Relaxed structures from a DFT study of a neutral Al atom on Ga's site in clean GaAs(001)-β2(2×4)

They can include metastable forms and reference structures, such as a clean host or a free molecule. Learned potentials proposed many of the starting structures, and made any amorphous part.

A slab (AlAs88Ga75H24), relaxed in r2SCAN+rVV10 with the first 56 atoms held:
188
Lattice="15.9741 0 0 0 15.9741 0 0 0 27.5" pbc="T T F"
H 0.833 0 6
H 3.16 0 6
H 7.154 0 6
H 8.82 0 6
H 11.147 0 6
H 15.141 0 6
H 3.16 3.994 6
H 4.827 3.994 6
H 7.154 3.994 6
H 11.147 3.994 6
H 12.814 3.994 6
H 15.141 3.994 6
H 0.833 7.987 6
H 3.16 7.987 6
H 7.154 7.987 6
H 8.82 7.987 6
H 11.147 7.987 6
H 15.141 7.987 6
H 3.16 11.981 6
H 4.827 11.981 6
H 7.154 11.981 6
H 11.147 11.981 6
H 12.814 11.981 6
H 15.141 11.981 6
As 1.997 0 6.994
As 5.99 0 6.994
As 9.984 0 6.994
As 13.977 0 6.994
As 1.997 3.994 6.994
As 5.99 3.994 6.994
As 9.984 3.994 6.994
As 13.977 3.994 6.994
As 1.997 7.987 6.994
As 5.99 7.987 6.994
As 9.984 7.987 6.994
As 13.977 7.987 6.994
As 1.997 11.981 6.994
As 5.99 11.981 6.994
As 9.984 11.981 6.994
As 13.977 11.981 6.994
Ga 1.997 1.997 8.406
Ga 5.99 1.997 8.406
Ga 9.984 1.997 8.406
Ga 13.977 1.997 8.406
Ga 1.997 5.99 8.406
Ga 5.99 5.99 8.406
Ga 9.984 5.99 8.406
Ga 13.977 5.99 8.406
Ga 1.997 9.984 8.406
Ga 5.99 9.984 8.406
Ga 9.984 9.984 8.406
Ga 13.977 9.984 8.406
Ga 1.997 13.977 8.406
Ga 5.99 13.977 8.406
Ga 9.984 13.977 8.406
Ga 13.977 13.977 8.406
As 0.02 2.02 9.823
As 4.008 1.957 9.829
As 8.013 2.024 9.829
As 12.001 1.953 9.823
As 0.02 5.964 9.812
As 4.015 6.032 9.808
As 8.004 5.96 9.809
As 12 6.036 9.812
As 4.008 9.944 9.828
As 12.001 9.94 9.823
As 0.02 10.007 9.823
As 8.013 10.011 9.829
As 8.004 13.946 9.808
As 0.02 13.951 9.812
As 4.015 14.019 9.808
As 12 14.023 9.811
Ga 0.1 3.998 11.242
Ga 4.038 4.008 11.186
Ga 12.038 4.001 11.175
Ga 0.049 7.979 11.223
Ga 8.049 7.971 11.214
Ga 0.1 11.985 11.242
Ga 4.037 11.995 11.185
Ga 12.039 11.988 11.174
Ga 0.049 15.966 11.223
Ga 8.049 15.958 11.214
Ga 8.102 4.007 11.253
Ga 4.091 7.973 11.28
Ga 12.091 7.981 11.286
Ga 8.102 11.994 11.253
Ga 4.091 15.96 11.279
Ga 12.091 15.968 11.286
As 2.076 4.026 12.644
As 6.054 3.993 12.589
As 10.094 4.026 12.644
As 14.04 4.012 12.589
As 2.076 12.013 12.643
As 6.053 11.98 12.588
As 10.094 12.013 12.643
As 14.04 11.999 12.589
As 2.059 7.954 12.654
As 6.084 7.984 12.678
As 10.051 7.955 12.653
As 14.071 7.968 12.702
As 2.059 15.942 12.654
As 10.051 15.94 12.653
As 6.084 15.97 12.678
As 14.071 15.955 12.702
Ga 2.098 2.012 13.994
Ga 6.067 2.028 14.04
Ga 10.032 2.009 13.992
Ga 14.052 2.044 14.025
Ga 6.068 5.954 14.04
Ga 2.097 9.999 13.994
Ga 6.065 10.017 14.04
Ga 10.034 9.998 13.994
Ga 14.051 10.031 14.025
Ga 6.065 13.939 14.04
Ga 14.053 5.939 14.097
Ga 2.006 5.972 14.132
Ga 10.125 5.974 14.13
Ga 14.052 13.926 14.097
Ga 2.005 13.96 14.132
Ga 10.128 13.959 14.132
As 0.12 2.046 15.373
As 4.069 2.046 15.439
As 12.011 2.031 15.373
As 8.065 2.058 15.441
As 0.119 10.033 15.373
As 4.068 10.032 15.439
As 8.063 10.043 15.438
As 12.011 10.018 15.375
As 4.067 5.935 15.455
As 8.068 5.924 15.457
As 4.065 13.923 15.454
As 8.067 13.913 15.453
As 0.007 5.954 15.608
As 12.125 5.96 15.608
As 0.006 13.941 15.608
As 12.126 13.947 15.61
Ga 4.054 0.001 16.748
Ga 8.078 0 16.735
Ga 4.054 7.988 16.748
Ga 8.078 7.99 16.735
Ga 12.299 0.118 16.837
Ga 15.809 0.122 16.825
Ga 12.299 8.104 16.837
Ga 15.809 8.108 16.825
Ga 12.222 3.868 16.975
Ga 15.894 3.871 16.986
Ga 4.121 3.987 16.963
Al 8.024 3.987 16.977
Ga 12.217 11.855 16.978
Ga 15.89 11.859 16.986
Ga 4.118 11.974 16.959
Ga 8.016 11.975 16.968
As 1.966 0.013 18.096
As 6.069 0.001 18.078
As 10.161 0.013 18.095
As 1.966 8.001 18.096
As 6.069 7.989 18.078
As 10.161 8.002 18.095
As 14.058 0.706 18.439
As 2.083 3.98 18.401
As 10.06 3.981 18.412
As 14.058 8.692 18.44
As 2.082 11.968 18.399
As 10.055 11.968 18.403
As 14.053 3.232 18.498
As 6.068 3.983 18.511
As 14.052 11.218 18.499
As 6.065 11.97 18.505
Ga 2.662 6.131 19.445
Ga 9.466 6.133 19.448
Ga 2.662 14.117 19.445
Ga 9.47 14.117 19.446
Ga 2.681 1.853 19.473
Ga 9.449 1.852 19.476
Ga 2.681 9.842 19.472
Ga 9.452 9.843 19.474
Ga 6.064 1.774 19.744
Ga 6.064 6.198 19.728
Ga 6.067 9.764 19.742
Ga 6.067 14.182 19.725
As 4.12 6.721 21.238
As 8.01 6.721 21.242
As 4.121 14.704 21.238
As 8.011 14.704 21.24
As 4.127 1.236 21.261
As 8.002 1.236 21.265
As 4.128 9.227 21.26
As 8.004 9.227 21.263

A slab (AlAs88Ga75H24), relaxed in r2SCAN+rVV10 with the first 56 atoms held:
188
Lattice="15.9741 0 0 0 15.9741 0 0 0 27.5" pbc="T T F"
H 0.833 0 6
H 3.16 0 6
H 7.154 0 6
H 8.82 0 6
H 11.147 0 6
H 15.141 0 6
H 3.16 3.994 6
H 4.827 3.994 6
H 7.154 3.994 6
H 11.147 3.994 6
H 12.814 3.994 6
H 15.141 3.994 6
H 0.833 7.987 6
H 3.16 7.987 6
H 7.154 7.987 6
H 8.82 7.987 6
H 11.147 7.987 6
H 15.141 7.987 6
H 3.16 11.981 6
H 4.827 11.981 6
H 7.154 11.981 6
H 11.147 11.981 6
H 12.814 11.981 6
H 15.141 11.981 6
As 1.997 0 6.994
As 5.99 0 6.994
As 9.984 0 6.994
As 13.977 0 6.994
As 1.997 3.994 6.994
As 5.99 3.994 6.994
As 9.984 3.994 6.994
As 13.977 3.994 6.994
As 1.997 7.987 6.994
As 5.99 7.987 6.994
As 9.984 7.987 6.994
As 13.977 7.987 6.994
As 1.997 11.981 6.994
As 5.99 11.981 6.994
As 9.984 11.981 6.994
As 13.977 11.981 6.994
Ga 1.997 1.997 8.406
Ga 5.99 1.997 8.406
Ga 9.984 1.997 8.406
Ga 13.977 1.997 8.406
Ga 1.997 5.99 8.406
Ga 5.99 5.99 8.406
Ga 9.984 5.99 8.406
Ga 13.977 5.99 8.406
Ga 1.997 9.984 8.406
Ga 5.99 9.984 8.406
Ga 9.984 9.984 8.406
Ga 13.977 9.984 8.406
Ga 1.997 13.977 8.406
Ga 5.99 13.977 8.406
Ga 9.984 13.977 8.406
Ga 13.977 13.977 8.406
As 0.019 2.021 9.823
As 4.008 1.956 9.828
As 8.013 2.025 9.829
As 12.001 1.953 9.823
As 0.02 5.964 9.812
As 4.015 6.033 9.808
As 8.004 5.96 9.809
As 12 6.036 9.812
As 4.008 9.944 9.829
As 12.001 9.94 9.823
As 0.02 10.007 9.823
As 8.013 10.011 9.83
As 8.004 13.946 9.808
As 0.02 13.951 9.812
As 4.015 14.019 9.808
As 12 14.023 9.811
Ga 0.099 3.999 11.242
Ga 4.037 4.008 11.185
Ga 12.039 4.001 11.174
Ga 0.049 7.979 11.223
Ga 8.051 7.971 11.215
Ga 0.099 11.985 11.242
Ga 4.037 11.995 11.185
Ga 12.039 11.988 11.174
Ga 0.048 15.966 11.222
Ga 8.048 15.959 11.214
Ga 8.103 4.007 11.253
Ga 4.092 7.973 11.28
Ga 12.091 7.981 11.287
Ga 8.102 11.994 11.252
Ga 4.091 15.96 11.28
Ga 12.09 15.968 11.286
As 2.076 4.026 12.643
As 6.054 3.992 12.587
As 10.095 4.027 12.644
As 14.039 4.012 12.59
As 2.075 12.013 12.643
As 6.053 11.98 12.587
As 10.094 12.014 12.642
As 14.039 11.998 12.59
As 2.059 7.955 12.654
As 6.085 7.983 12.679
As 10.052 7.955 12.656
As 14.072 7.968 12.703
As 2.058 15.941 12.654
As 10.049 15.942 12.652
As 6.084 15.97 12.679
As 14.071 15.955 12.702
Ga 2.096 2.011 13.994
Ga 6.065 2.029 14.04
Ga 10.034 2.011 13.993
Ga 14.051 2.044 14.024
Ga 6.067 5.951 14.039
Ga 2.098 9.999 13.995
Ga 6.066 10.017 14.04
Ga 10.041 10.001 13.994
Ga 14.052 10.031 14.026
Ga 6.065 13.939 14.04
Ga 14.051 5.937 14.099
Ga 2.006 5.972 14.131
Ga 10.134 5.972 14.134
Ga 14.051 13.925 14.097
Ga 2.004 13.959 14.132
Ga 10.126 13.96 14.13
As 0.119 2.046 15.373
As 4.068 2.045 15.439
As 12.01 2.027 15.373
As 8.063 2.055 15.437
As 0.12 10.034 15.374
As 4.069 10.032 15.439
As 8.066 10.045 15.435
As 12.013 10.012 15.381
As 4.067 5.935 15.453
As 8.069 5.924 15.451
As 4.065 13.922 15.454
As 8.066 13.913 15.453
As 0.007 5.953 15.606
As 12.129 5.965 15.618
As 0.005 13.941 15.608
As 12.123 13.948 15.607
Ga 4.054 0 16.747
Ga 8.078 0.001 16.735
Ga 4.055 7.987 16.746
Ga 8.072 7.988 16.728
Ga 12.299 0.116 16.836
Ga 15.808 0.121 16.825
Ga 15.802 8.108 16.824
Al 12.285 8.111 16.867
Ga 12.218 3.865 16.971
Ga 15.891 3.871 16.985
Ga 4.118 3.987 16.959
Ga 8.016 3.987 16.967
Ga 12.222 11.858 16.975
Ga 15.892 11.859 16.987
Ga 4.119 11.974 16.959
Ga 8.016 11.974 16.968
As 1.966 0.013 18.097
As 6.069 0.001 18.077
As 10.161 0.013 18.094
As 1.965 7.999 18.091
As 6.07 7.988 18.077
As 10.15 8 18.101
As 14.057 0.705 18.439
As 2.082 3.98 18.4
As 10.056 3.979 18.402
As 2.083 11.967 18.4
As 10.056 11.968 18.402
As 14.05 3.231 18.496
As 6.065 3.982 18.504
As 14.072 8.7 18.451
As 14.052 11.226 18.501
As 6.066 11.97 18.505
Ga 2.662 6.131 19.442
Ga 9.466 6.124 19.45
Ga 2.663 14.117 19.445
Ga 9.47 14.117 19.446
Ga 2.682 1.853 19.472
Ga 9.452 1.853 19.474
Ga 2.679 9.838 19.469
Ga 9.448 9.846 19.478
Ga 6.068 1.776 19.741
Ga 6.067 6.195 19.724
Ga 6.067 9.763 19.741
Ga 6.068 14.183 19.725
As 4.121 6.718 21.235
As 8.01 6.718 21.242
As 4.123 14.706 21.237
As 8.012 14.705 21.24
As 4.13 1.238 21.26
As 8.005 1.238 21.262
As 4.128 9.224 21.257
As 8.002 9.224 21.265

A slab (AlAs88Ga75H24), relaxed in r2SCAN+rVV10 with the first 56 atoms held:
188
Lattice="15.9741 0 0 0 15.9741 0 0 0 27.5" pbc="T T F"
H 0.833 0 6
H 3.16 0 6
H 7.154 0 6
H 8.82 0 6
H 11.147 0 6
H 15.141 0 6
H 3.16 3.994 6
H 4.827 3.994 6
H 7.154 3.994 6
H 11.147 3.994 6
H 12.814 3.994 6
H 15.141 3.994 6
H 0.833 7.987 6
H 3.16 7.987 6
H 7.154 7.987 6
H 8.82 7.987 6
H 11.147 7.987 6
H 15.141 7.987 6
H 3.16 11.981 6
H 4.827 11.981 6
H 7.154 11.981 6
H 11.147 11.981 6
H 12.814 11.981 6
H 15.141 11.981 6
As 1.997 0 6.994
As 5.99 0 6.994
As 9.984 0 6.994
As 13.977 0 6.994
As 1.997 3.994 6.994
As 5.99 3.994 6.994
As 9.984 3.994 6.994
As 13.977 3.994 6.994
As 1.997 7.987 6.994
As 5.99 7.987 6.994
As 9.984 7.987 6.994
As 13.977 7.987 6.994
As 1.997 11.981 6.994
As 5.99 11.981 6.994
As 9.984 11.981 6.994
As 13.977 11.981 6.994
Ga 1.997 1.997 8.406
Ga 5.99 1.997 8.406
Ga 9.984 1.997 8.406
Ga 13.977 1.997 8.406
Ga 1.997 5.99 8.406
Ga 5.99 5.99 8.406
Ga 9.984 5.99 8.406
Ga 13.977 5.99 8.406
Ga 1.997 9.984 8.406
Ga 5.99 9.984 8.406
Ga 9.984 9.984 8.406
Ga 13.977 9.984 8.406
Ga 1.997 13.977 8.406
Ga 5.99 13.977 8.406
Ga 9.984 13.977 8.406
Ga 13.977 13.977 8.406
As 0.019 2.021 9.823
As 4.008 1.957 9.829
As 8.013 2.024 9.83
As 12.001 1.953 9.823
As 0.02 5.964 9.812
As 4.015 6.032 9.808
As 8.004 5.959 9.809
As 12 6.036 9.811
As 4.008 9.944 9.829
As 12.001 9.94 9.823
As 0.02 10.007 9.823
As 8.013 10.01 9.829
As 8.004 13.947 9.808
As 0.02 13.952 9.812
As 4.015 14.02 9.808
As 12 14.023 9.811
Ga 0.1 3.998 11.242
Ga 4.037 4.008 11.185
Ga 12.039 4.001 11.174
Ga 0.048 7.979 11.223
Ga 8.05 7.971 11.215
Ga 0.1 11.986 11.241
Ga 4.037 11.996 11.185
Ga 12.039 11.988 11.173
Ga 0.048 15.967 11.223
Ga 8.049 15.958 11.214
Ga 8.104 4.007 11.253
Ga 4.092 7.974 11.28
Ga 12.091 7.981 11.286
Ga 8.101 11.993 11.252
Ga 4.091 15.961 11.28
Ga 12.091 15.968 11.286
As 2.076 4.026 12.644
As 6.054 3.993 12.588
As 10.096 4.025 12.644
As 14.04 4.012 12.59
As 2.075 12.014 12.643
As 6.053 11.98 12.588
As 10.093 12.012 12.641
As 14.04 11.999 12.588
As 2.059 7.955 12.654
As 6.085 7.984 12.679
As 10.051 7.953 12.654
As 14.071 7.967 12.703
As 2.058 15.942 12.654
As 10.05 15.94 12.652
As 6.084 15.97 12.678
As 14.071 15.956 12.703
Ga 2.097 2.012 13.995
Ga 6.066 2.03 14.04
Ga 10.041 2.008 13.993
Ga 14.051 2.045 14.027
Ga 6.067 5.953 14.039
Ga 2.097 9.999 13.994
Ga 6.065 10.017 14.04
Ga 10.034 9.998 13.992
Ga 14.052 10.032 14.024
Ga 6.065 13.94 14.04
Ga 14.051 5.939 14.099
Ga 2.006 5.973 14.131
Ga 10.134 5.972 14.133
Ga 14.052 13.925 14.097
Ga 2.004 13.96 14.132
Ga 10.126 13.957 14.13
As 0.12 2.046 15.374
As 4.069 2.046 15.439
As 12.012 2.038 15.381
As 8.066 2.054 15.435
As 0.119 10.034 15.373
As 4.068 10.033 15.439
As 8.063 10.043 15.437
As 12.011 10.02 15.373
As 4.067 5.936 15.454
As 8.069 5.927 15.451
As 4.065 13.923 15.454
As 8.066 13.913 15.452
As 0.008 5.954 15.607
As 12.128 5.952 15.618
As 0.005 13.942 15.608
As 12.123 13.944 15.606
Ga 4.054 0.002 16.747
Ga 8.078 0.001 16.735
Ga 4.054 7.988 16.747
Ga 8.078 7.989 16.735
Ga 12.304 0.114 16.833
Ga 15.809 0.122 16.827
Ga 12.3 8.105 16.83
Ga 15.81 8.109 16.824
Al 12.194 3.861 17.004
Ga 15.884 3.872 16.986
Ga 4.119 3.988 16.959
Ga 8.012 3.987 16.962
Ga 12.217 11.855 16.976
Ga 15.891 11.859 16.986
Ga 4.118 11.975 16.959
Ga 8.016 11.975 16.967
As 1.967 0.015 18.097
As 6.07 0.001 18.076
As 10.164 0.011 18.092
As 1.966 8.001 18.097
As 6.07 7.989 18.076
As 10.163 8.004 18.092
As 14.057 0.7 18.442
As 2.082 3.983 18.397
As 10.046 3.981 18.413
As 14.057 8.692 18.436
As 2.082 11.969 18.401
As 10.055 11.968 18.401
As 14.06 3.227 18.502
As 6.067 3.983 18.504
As 14.051 11.218 18.497
As 6.066 11.97 18.505
Ga 2.664 6.13 19.443
Ga 9.47 6.138 19.446
Ga 2.663 14.119 19.445
Ga 9.47 14.117 19.444
Ga 9.452 1.846 19.476
Ga 2.681 1.857 19.471
Ga 2.683 9.842 19.472
Ga 9.452 9.843 19.473
Ga 6.069 1.776 19.74
Ga 6.069 6.197 19.723
Ga 6.068 9.764 19.741
Ga 6.068 14.183 19.724
As 4.123 6.718 21.236
As 8.013 6.72 21.24
As 4.123 14.708 21.237
As 8.013 14.704 21.239
As 4.13 1.24 21.258
As 8.005 1.237 21.263
As 4.131 9.225 21.259
As 8.006 9.227 21.261

A slab (AlAs88Ga75H24), relaxed in r2SCAN+rVV10 with the first 56 atoms held:
188
Lattice="15.9741 0 0 0 15.9741 0 0 0 27.5" pbc="T T F"
H 0.833 0 6
H 3.16 0 6
H 7.154 0 6
H 8.82 0 6
H 11.147 0 6
H 15.141 0 6
H 3.16 3.994 6
H 4.827 3.994 6
H 7.154 3.994 6
H 11.147 3.994 6
H 12.814 3.994 6
H 15.141 3.994 6
H 0.833 7.987 6
H 3.16 7.987 6
H 7.154 7.987 6
H 8.82 7.987 6
H 11.147 7.987 6
H 15.141 7.987 6
H 3.16 11.981 6
H 4.827 11.981 6
H 7.154 11.981 6
H 11.147 11.981 6
H 12.814 11.981 6
H 15.141 11.981 6
As 1.997 0 6.994
As 5.99 0 6.994
As 9.984 0 6.994
As 13.977 0 6.994
As 1.997 3.994 6.994
As 5.99 3.994 6.994
As 9.984 3.994 6.994
As 13.977 3.994 6.994
As 1.997 7.987 6.994
As 5.99 7.987 6.994
As 9.984 7.987 6.994
As 13.977 7.987 6.994
As 1.997 11.981 6.994
As 5.99 11.981 6.994
As 9.984 11.981 6.994
As 13.977 11.981 6.994
Ga 1.997 1.997 8.406
Ga 5.99 1.997 8.406
Ga 9.984 1.997 8.406
Ga 13.977 1.997 8.406
Ga 1.997 5.99 8.406
Ga 5.99 5.99 8.406
Ga 9.984 5.99 8.406
Ga 13.977 5.99 8.406
Ga 1.997 9.984 8.406
Ga 5.99 9.984 8.406
Ga 9.984 9.984 8.406
Ga 13.977 9.984 8.406
Ga 1.997 13.977 8.406
Ga 5.99 13.977 8.406
Ga 9.984 13.977 8.406
Ga 13.977 13.977 8.406
As 0.02 2.02 9.823
As 4.007 1.956 9.828
As 8.014 2.023 9.829
As 12.001 1.953 9.823
As 0.02 5.964 9.812
As 4.015 6.032 9.809
As 8.004 5.96 9.809
As 12 6.036 9.812
As 4.007 9.944 9.828
As 12.001 9.94 9.823
As 0.02 10.007 9.823
As 8.014 10.012 9.829
As 8.004 13.947 9.809
As 0.02 13.951 9.812
As 4.015 14.02 9.808
As 12 14.023 9.812
Ga 0.1 3.998 11.242
Ga 4.037 4.006 11.184
Ga 12.038 4.001 11.174
Ga 0.049 7.979 11.223
Ga 8.049 7.973 11.213
Ga 0.1 11.985 11.242
Ga 4.037 11.996 11.185
Ga 12.039 11.988 11.174
Ga 0.049 15.966 11.223
Ga 8.049 15.958 11.215
Ga 8.101 4.005 11.252
Ga 4.092 7.975 11.279
Ga 12.09 7.981 11.287
Ga 8.102 11.994 11.253
Ga 4.091 15.96 11.28
Ga 12.09 15.968 11.287
As 2.075 4.026 12.644
As 6.052 3.994 12.588
As 10.094 4.026 12.643
As 14.04 4.012 12.589
As 2.076 12.013 12.644
As 6.054 11.982 12.588
As 10.095 12.013 12.643
As 14.04 11.999 12.589
As 2.059 7.954 12.654
As 6.086 7.985 12.68
As 10.05 7.954 12.654
As 14.071 7.968 12.703
As 2.058 15.941 12.654
As 10.05 15.941 12.654
As 6.085 15.97 12.679
As 14.071 15.955 12.703
Ga 2.097 2.012 13.994
Ga 6.065 2.029 14.04
Ga 10.034 2.011 13.994
Ga 14.051 2.044 14.025
Al 6.066 5.954 14.044
Ga 2.097 9.999 13.994
Ga 6.065 10.02 14.039
Ga 10.035 9.998 13.994
Ga 14.052 10.031 14.025
Ga 6.066 13.94 14.041
Ga 14.053 5.938 14.097
Ga 2.002 5.972 14.134
Ga 10.131 5.972 14.134
Ga 14.053 13.925 14.097
Ga 2.005 13.959 14.132
Ga 10.128 13.959 14.132
As 0.119 2.046 15.374
As 4.068 2.045 15.44
As 12.011 2.031 15.375
As 8.063 2.055 15.438
As 0.119 10.033 15.373
As 4.068 10.032 15.439
As 8.063 10.042 15.438
As 12.012 10.018 15.375
As 4.063 5.934 15.456
As 8.07 5.924 15.455
As 4.065 13.922 15.455
As 8.067 13.913 15.454
As 0.005 5.954 15.609
As 12.128 5.959 15.61
As 0.006 13.941 15.608
As 12.126 13.946 15.609
Ga 4.054 0 16.748
Ga 8.079 0.001 16.736
Ga 4.052 7.987 16.749
Ga 8.081 7.987 16.737
Ga 12.299 0.117 16.837
Ga 15.809 0.121 16.826
Ga 12.299 8.105 16.837
Ga 15.809 8.109 16.826
Ga 12.217 3.867 16.978
Ga 15.891 3.871 16.987
Ga 4.116 3.986 16.962
Ga 8.02 3.986 16.97
Ga 12.218 11.855 16.978
Ga 15.891 11.859 16.986
Ga 4.119 11.974 16.96
Ga 8.017 11.974 16.968
As 1.966 0.013 18.097
As 6.07 0.001 18.077
As 10.162 0.014 18.095
As 1.965 8.001 18.099
As 6.07 7.988 18.077
As 10.163 8.001 18.097
As 14.058 0.705 18.44
As 2.081 3.98 18.404
As 10.057 3.98 18.406
As 14.058 8.693 18.44
As 2.082 11.968 18.401
As 10.056 11.968 18.403
As 14.052 3.231 18.499
As 6.066 3.983 18.505
As 14.052 11.219 18.499
As 6.066 11.97 18.505
Ga 2.664 6.13 19.447
Ga 9.471 6.13 19.447
Ga 2.663 14.117 19.446
Ga 9.47 14.117 19.446
Ga 2.682 1.853 19.474
Ga 9.452 1.854 19.475
Ga 2.683 9.842 19.474
Ga 9.452 9.842 19.475
Ga 6.069 1.776 19.741
Ga 6.069 6.196 19.725
Ga 6.068 9.763 19.741
Ga 6.069 14.183 19.725
As 4.123 6.719 21.238
As 8.013 6.718 21.24
As 4.123 14.706 21.238
As 8.013 14.705 21.24
As 4.131 1.237 21.261
As 8.005 1.238 21.263
As 4.131 9.225 21.261
As 8.005 9.225 21.262

A slab (AlAs88Ga75H24), relaxed in r2SCAN+rVV10 with the first 56 atoms held:
188
Lattice="15.9741 0 0 0 15.9741 0 0 0 27.5" pbc="T T F"
H 0.833 0 6
H 3.16 0 6
H 7.154 0 6
H 8.82 0 6
H 11.147 0 6
H 15.141 0 6
H 3.16 3.994 6
H 4.827 3.994 6
H 7.154 3.994 6
H 11.147 3.994 6
H 12.814 3.994 6
H 15.141 3.994 6
H 0.833 7.987 6
H 3.16 7.987 6
H 7.154 7.987 6
H 8.82 7.987 6
H 11.147 7.987 6
H 15.141 7.987 6
H 3.16 11.981 6
H 4.827 11.981 6
H 7.154 11.981 6
H 11.147 11.981 6
H 12.814 11.981 6
H 15.141 11.981 6
As 1.997 0 6.994
As 5.99 0 6.994
As 9.984 0 6.994
As 13.977 0 6.994
As 1.997 3.994 6.994
As 5.99 3.994 6.994
As 9.984 3.994 6.994
As 13.977 3.994 6.994
As 1.997 7.987 6.994
As 5.99 7.987 6.994
As 9.984 7.987 6.994
As 13.977 7.987 6.994
As 1.997 11.981 6.994
As 5.99 11.981 6.994
As 9.984 11.981 6.994
As 13.977 11.981 6.994
Ga 1.997 1.997 8.406
Ga 5.99 1.997 8.406
Ga 9.984 1.997 8.406
Ga 13.977 1.997 8.406
Ga 1.997 5.99 8.406
Ga 5.99 5.99 8.406
Ga 9.984 5.99 8.406
Ga 13.977 5.99 8.406
Ga 1.997 9.984 8.406
Ga 5.99 9.984 8.406
Ga 9.984 9.984 8.406
Ga 13.977 9.984 8.406
Ga 1.997 13.977 8.406
Ga 5.99 13.977 8.406
Ga 9.984 13.977 8.406
Ga 13.977 13.977 8.406
As 0.02 2.021 9.823
As 4.008 1.957 9.829
As 8.013 2.024 9.829
As 12.001 1.952 9.822
As 0.02 5.964 9.812
As 4.015 6.032 9.809
As 8.004 5.96 9.809
As 12 6.036 9.812
As 4.008 9.944 9.829
As 12.001 9.941 9.822
As 0.019 10.007 9.823
As 8.013 10.012 9.829
As 8.004 13.947 9.809
As 0.02 13.951 9.812
As 4.015 14.019 9.808
As 12 14.023 9.812
Ga 0.1 3.998 11.242
Ga 4.038 4.008 11.186
Ga 12.038 3.999 11.173
Ga 0.048 7.979 11.223
Ga 8.049 7.974 11.213
Ga 0.1 11.985 11.242
Ga 4.037 11.995 11.185
Ga 12.039 11.988 11.174
Ga 0.049 15.966 11.222
Ga 8.049 15.958 11.215
Ga 8.103 4.005 11.252
Ga 4.092 7.973 11.28
Ga 12.09 7.983 11.285
Ga 8.102 11.994 11.253
Ga 4.092 15.96 11.28
Ga 12.091 15.968 11.287
As 2.076 4.026 12.644
As 6.054 3.993 12.588
As 10.095 4.028 12.644
As 14.04 4.012 12.59
As 2.076 12.013 12.643
As 6.054 11.98 12.588
As 10.095 12.015 12.643
As 14.04 11.999 12.589
As 2.059 7.954 12.654
As 6.085 7.983 12.679
As 10.049 7.955 12.654
As 14.071 7.968 12.703
As 2.059 15.941 12.654
As 10.05 15.941 12.654
As 6.085 15.97 12.679
As 14.071 15.955 12.703
Ga 2.097 2.012 13.994
Ga 6.065 2.03 14.041
Ga 10.035 2.011 13.993
Ga 14.051 2.045 14.025
Ga 6.064 5.952 14.042
Ga 2.097 9.999 13.994
Ga 6.065 10.017 14.041
Ga 10.035 10.001 13.992
Ga 14.052 10.031 14.025
Ga 6.066 13.939 14.04
Ga 14.053 5.938 14.101
Ga 2.005 5.972 14.132
Al 10.129 5.974 14.133
Ga 14.053 13.925 14.097
Ga 2.005 13.96 14.132
Ga 10.128 13.959 14.132
As 0.119 2.046 15.373
As 4.068 2.046 15.439
As 12.012 2.031 15.375
As 8.064 2.055 15.438
As 0.119 10.033 15.373
As 4.068 10.033 15.439
As 8.064 10.041 15.438
As 12.012 10.018 15.375
As 4.065 5.936 15.455
As 8.067 5.922 15.453
As 4.066 13.923 15.454
As 8.067 13.912 15.454
As 0.008 5.954 15.608
As 12.126 5.959 15.616
As 0.007 13.941 15.608
As 12.126 13.946 15.609
Ga 4.055 0.001 16.748
Ga 8.079 0 16.736
Ga 4.055 7.988 16.748
Ga 8.077 7.986 16.736
Ga 12.3 0.117 16.837
Ga 15.809 0.121 16.825
Ga 12.302 8.105 16.84
Ga 15.809 8.109 16.826
Ga 12.22 3.866 16.981
Ga 15.891 3.871 16.987
Ga 4.119 3.987 16.96
Ga 8.014 3.986 16.97
Ga 12.218 11.855 16.978
Ga 15.891 11.859 16.986
Ga 4.119 11.974 16.96
Ga 8.017 11.973 16.968
As 1.966 0.013 18.097
As 6.07 0.001 18.077
As 10.162 0.014 18.095
As 1.967 8.001 18.097
As 6.07 7.989 18.078
As 10.162 8.001 18.096
As 14.058 0.703 18.44
As 2.083 3.98 18.401
As 10.055 3.98 18.404
As 14.06 8.694 18.442
As 2.082 11.968 18.401
As 10.056 11.968 18.403
As 14.053 3.229 18.501
As 6.065 3.982 18.507
As 14.052 11.22 18.499
As 6.066 11.97 18.505
Ga 2.664 6.13 19.445
Ga 9.471 6.13 19.447
Ga 2.663 14.117 19.446
Ga 9.471 14.117 19.445
Ga 2.682 1.854 19.473
Ga 9.452 1.854 19.475
Ga 2.683 9.841 19.473
Ga 9.452 9.842 19.475
Ga 6.068 1.776 19.742
Ga 6.069 6.196 19.726
Ga 6.068 9.764 19.742
Ga 6.068 14.183 19.725
As 4.123 6.719 21.237
As 8.013 6.719 21.24
As 4.123 14.706 21.238
As 8.013 14.705 21.24
As 4.13 1.238 21.26
As 8.005 1.237 21.263
As 4.13 9.225 21.26
As 8.005 9.226 21.263
